Relaxed surfaces of MnZn6Al12W4V (Pm)

Miller indices refer to the conventional cell with roughly a = 4.9 Å, b = 5.3 Å, c = 13.3 Å, beta = 94.8°. A slab's termination, or an adsorbate's site, needn't be the most stable one. Unless it was free, the lattice is the bulk crystal's, which may come from another functional.

A (001) slab (24 Al, 2 Mn, 2 V, 8 W and 12 Zn atoms, net moment 4.3 μB), relaxed in RPBE with the first 24 atoms held:
48
Lattice="7.3213 0 0 -0.6225 7.2948 0 0 0 26.1195" pbc="T T F"
Zn 5.765 2.291 5.918
Zn 1.793 5.939 5.918
Al 3.127 1.444 6.079
Al 1.173 3.239 6.079
Al 6.476 5.091 6.078
Al 4.522 6.885 6.078
Mn 3.865 4.209 6.249
Mn 0.515 0.561 6.251
Al 6.146 0.739 8.373
Zn 1.514 1.649 8.376
Al 4.186 2.539 8.373
W 6.844 3.467 8.402
Al 2.174 4.386 8.373
Zn 4.863 5.296 8.377
Al 0.214 6.186 8.373
W 2.872 7.114 8.402
W 2.492 2.714 10.645
W 5.841 6.361 10.645
Zn 4.492 0.906 10.672
Al 7.154 1.808 10.66
Al 5.165 3.635 10.66
Zn 0.52 4.553 10.672
Al 3.183 5.455 10.66
Al 1.193 7.282 10.66
Zn 0.13 0.141 12.941
Al 2.799 1.055 12.931
W 5.466 1.966 12.918
Al 0.813 2.879 12.931
Zn 3.479 3.789 12.941
Al 6.149 4.703 12.931
W 1.494 5.613 12.918
Al 4.163 6.526 12.931
Al 5.777 0.304 15.206
W 1.124 1.224 15.225
Al 3.784 2.134 15.207
Zn 6.444 3.031 15.191
Al 1.804 3.952 15.207
W 4.474 4.872 15.225
Al -0.188 5.782 15.206
Zn 2.472 6.679 15.191
V 4.075 0.451 17.355
V 0.103 4.099 17.355
Al 6.73 1.398 17.486
Al 4.792 3.177 17.487
Al 2.758 5.045 17.487
Al 0.821 6.824 17.486
Zn 2.203 2.399 17.623
Zn 5.554 6.048 17.622

A (001) slab (24 Al, 2 Mn, 2 V, 8 W and 12 Zn atoms, net moment 4.3 μB), relaxed in RPBE with the first 24 atoms held:
48
Lattice="7.3213 0 0 -0.6225 7.2948 0 0 0 26.1195" pbc="T T F"
Zn 2.198 2.394 5.993
Zn 5.549 6.042 5.994
Al 6.725 1.393 6.129
Al 4.787 3.172 6.128
Al 2.754 5.04 6.128
Al 0.816 6.82 6.129
V 4.071 0.447 6.257
V 0.099 4.095 6.257
Al 5.772 0.299 8.409
W 1.118 1.218 8.394
Al 3.779 2.129 8.408
Zn 6.441 3.028 8.419
Al 1.8 3.947 8.408
W 4.468 4.865 8.394
Al -0.193 5.777 8.409
Zn 2.469 6.675 8.419
Zn 0.118 0.128 10.687
Al 2.796 1.048 10.683
W 5.467 1.967 10.688
Al 0.806 2.875 10.683
Zn 3.467 3.775 10.687
Al 6.145 4.695 10.683
W 1.495 5.614 10.688
Al 4.155 6.522 10.683
W 2.497 2.719 12.947
W 5.847 6.367 12.947
Zn 4.48 0.892 12.96
Al 7.148 1.802 12.961
Al 5.16 3.628 12.961
Zn 0.508 4.54 12.96
Al 3.176 5.45 12.961
Al 1.188 7.275 12.961
Al 6.142 0.734 15.242
Zn 1.515 1.65 15.23
Al 4.18 2.534 15.242
W 6.837 3.46 15.219
Al 2.169 4.381 15.242
Zn 4.864 5.297 15.229
Al 0.209 6.182 15.242
W 2.866 7.107 15.219
Mn 0.513 0.559 17.356
Mn 3.863 4.206 17.359
Al 3.123 1.44 17.537
Al 1.169 3.234 17.537
Al 6.472 5.088 17.538
Al 4.519 6.881 17.538
Zn 5.761 2.286 17.697
Zn 1.788 5.934 17.697

A (001) slab with H added as an adsorbate (24 Al, 1 H, 2 Mn, 2 V, 8 W and 12 Zn atoms, net moment 3.7 μB), relaxed in RPBE with the first 24 atoms held:
49
Lattice="7.3213 0 0 -0.6225 7.2948 0 0 0 26.1195" pbc="T T F"
Zn 5.765 2.291 5.918
Zn 1.793 5.939 5.918
Al 3.127 1.444 6.079
Al 1.173 3.239 6.079
Al 6.476 5.091 6.078
Al 4.522 6.885 6.078
Mn 3.865 4.209 6.249
Mn 0.515 0.561 6.251
Al 6.146 0.739 8.373
Zn 1.514 1.649 8.376
Al 4.186 2.539 8.373
W 6.844 3.467 8.402
Al 2.174 4.386 8.373
Zn 4.863 5.296 8.377
Al 0.214 6.186 8.373
W 2.872 7.114 8.402
W 2.492 2.714 10.645
W 5.841 6.361 10.645
Zn 4.492 0.906 10.672
Al 7.154 1.808 10.66
Al 5.165 3.635 10.66
Zn 0.52 4.553 10.672
Al 3.183 5.455 10.66
Al 1.193 7.282 10.66
Zn 0.129 0.142 12.943
Al 2.8 1.055 12.934
W 5.465 1.964 12.92
Al 0.814 2.878 12.932
Zn 3.479 3.789 12.938
Al 6.148 4.699 12.927
W 1.495 5.617 12.92
Al 4.165 6.527 12.93
Al 5.766 0.302 15.21
W 1.122 1.215 15.238
Al 3.773 2.13 15.216
Zn 6.449 3.026 15.191
Al 1.805 3.953 15.202
W 4.477 4.868 15.216
Al -0.197 5.777 15.193
Zn 2.474 6.675 15.2
V 4.021 0.451 17.378
V 0.116 4.1 17.353
Al 6.715 1.391 17.483
Al 4.812 3.186 17.464
Al 2.787 5.045 17.481
Al 0.827 6.822 17.48
Zn 2.22 2.419 17.641
Zn 5.531 6.052 17.663
H 2.628 0.635 18.52
